Relaxed structures from a DFT study of these cases:
- bulk tetragonal (P4mm) BaTiO3; stress-free
- bulk cubic perovskite SrRuO3; stress-free
- a shorted capacitor of tetragonal (P4mm) BaTiO3 (001) between RuO2-ended SrRuO3(001) electrodes; 17 cation planes thick, ending in BaO, cubic perovskite SrRuO3 strained to fit the film, abrupt single-domain model

They can include metastable forms, forms that only their symmetry keeps from distorting, and reference structures, such as a clean host or a free molecule. Many lattices were held, and may come from another functional. Learned potentials proposed many of the starting structures, and made any amorphous part.

A periodic stack of film and electrode (8 Ba, 36 O, 1 Pb, 4 Ru, 3 Sr and 8 Ti atoms), relaxed in r2SCAN+rVV10 with its third lattice vector free:
60
Lattice="3.9652 0 0 0 3.9652 0 0 0 47.7275" pbc="T T T"
Ba 0 0 0.034
O 1.983 1.983 -0.002
O 1.983 0 1.997
O 0 1.983 1.997
Ti 1.983 1.983 2.08
Ba 0 0 4.045
O 1.983 1.983 3.97
O 1.983 0 6.018
O 0 1.983 6.018
Ti 1.983 1.983 6.107
O 1.983 1.983 7.993
Ba 0 0 8.063
O 1.983 0 10.039
O 0 1.983 10.039
Ti 1.983 1.983 10.128
O 1.983 1.983 12.013
Ba 0 0 12.084
O 1.983 0 14.062
O 0 1.983 14.062
Ti 1.983 1.983 14.152
O 1.983 1.983 16.038
Ba 0 0 16.107
O 1.983 0 18.084
O 0 1.983 18.084
Ti 1.983 1.983 18.173
Ba 0 0 20.129
O 1.983 1.983 20.059
O 1.983 0 22.107
O 0 1.983 22.107
Ti 1.983 1.983 22.197
O 1.983 1.983 24.083
Ba 0 0 24.153
O 1.983 0 26.129
O 0 1.983 26.129
Ti 1.983 1.983 26.218
O 1.983 1.983 28.105
Ba 0 0 28.179
O 1.983 0 30.146
O 0 1.983 30.146
Ti 1.983 1.983 30.227
O 1.983 1.983 32.085
Pb 0 0 32.161
O 1.983 0 34.053
O 0 1.983 34.053
Ru 1.983 1.983 34.088
O 1.983 1.983 36.043
Sr 0 0 36.055
O 1.983 0 37.964
O 0 1.983 37.964
Ru 1.983 1.983 37.982
Sr 0 0 39.915
O 1.983 1.983 39.9
O 1.983 0 41.813
O 0 1.983 41.813
Ru 1.983 1.983 41.829
Sr 0 0 43.792
O 1.983 1.983 43.752
O 1.983 0 45.664
O 0 1.983 45.664
Ru 1.983 1.983 45.754

A periodic stack of film and electrode (8 Ba, 36 O, 1 Pb, 4 Ru, 3 Sr and 8 Ti atoms), relaxed in r2SCAN+rVV10 with its third lattice vector free:
60
Lattice="3.9652 0 0 0 3.9652 0 0 0 47.7476" pbc="T T T"
O 1.983 1.983 0.074
Pb 0 0 0.182
O 1.983 0 1.99
O 0 1.983 1.99
Ti 1.983 1.983 2.065
O 1.983 1.983 3.968
Ba 0 0 4.066
O 1.983 0 6.022
O 0 1.983 6.022
Ti 1.983 1.983 6.118
O 1.983 1.983 7.997
Ba 0 0 8.081
O 1.983 0 10.052
O 0 1.983 10.052
Ti 1.983 1.983 10.152
O 1.983 1.983 12.027
Ba 0 0 12.107
O 1.983 0 14.082
O 0 1.983 14.082
Ti 1.983 1.983 14.182
Ba 0 0 16.138
O 1.983 1.983 16.057
O 1.983 0 18.113
O 0 1.983 18.113
Ti 1.983 1.983 18.213
O 1.983 1.983 20.088
Ba 0 0 20.168
O 1.983 0 22.141
O 0 1.983 22.141
Ti 1.983 1.983 22.241
O 1.983 1.983 24.116
Ba 0 0 24.197
O 1.983 0 26.17
O 0 1.983 26.17
Ti 1.983 1.983 26.271
O 1.983 1.983 28.147
Ba 0 0 28.228
O 1.983 0 30.191
O 0 1.983 30.191
Ti 1.983 1.983 30.279
O 1.983 1.983 32.156
Ba 0 0 32.27
O 1.983 0 34.246
O 0 1.983 34.246
Ru 1.983 1.983 34.217
Sr 0 0 36.193
O 1.983 1.983 36.177
O 1.983 0 38.116
O 0 1.983 38.116
Ru 1.983 1.983 38.121
O 1.983 1.983 40.043
Sr 0 0 40.053
O 1.983 0 41.955
O 0 1.983 41.955
Ru 1.983 1.983 41.97
Sr 0 0 43.938
O 1.983 1.983 43.886
O 1.983 0 45.806
O 0 1.983 45.806
Ru 1.983 1.983 45.868
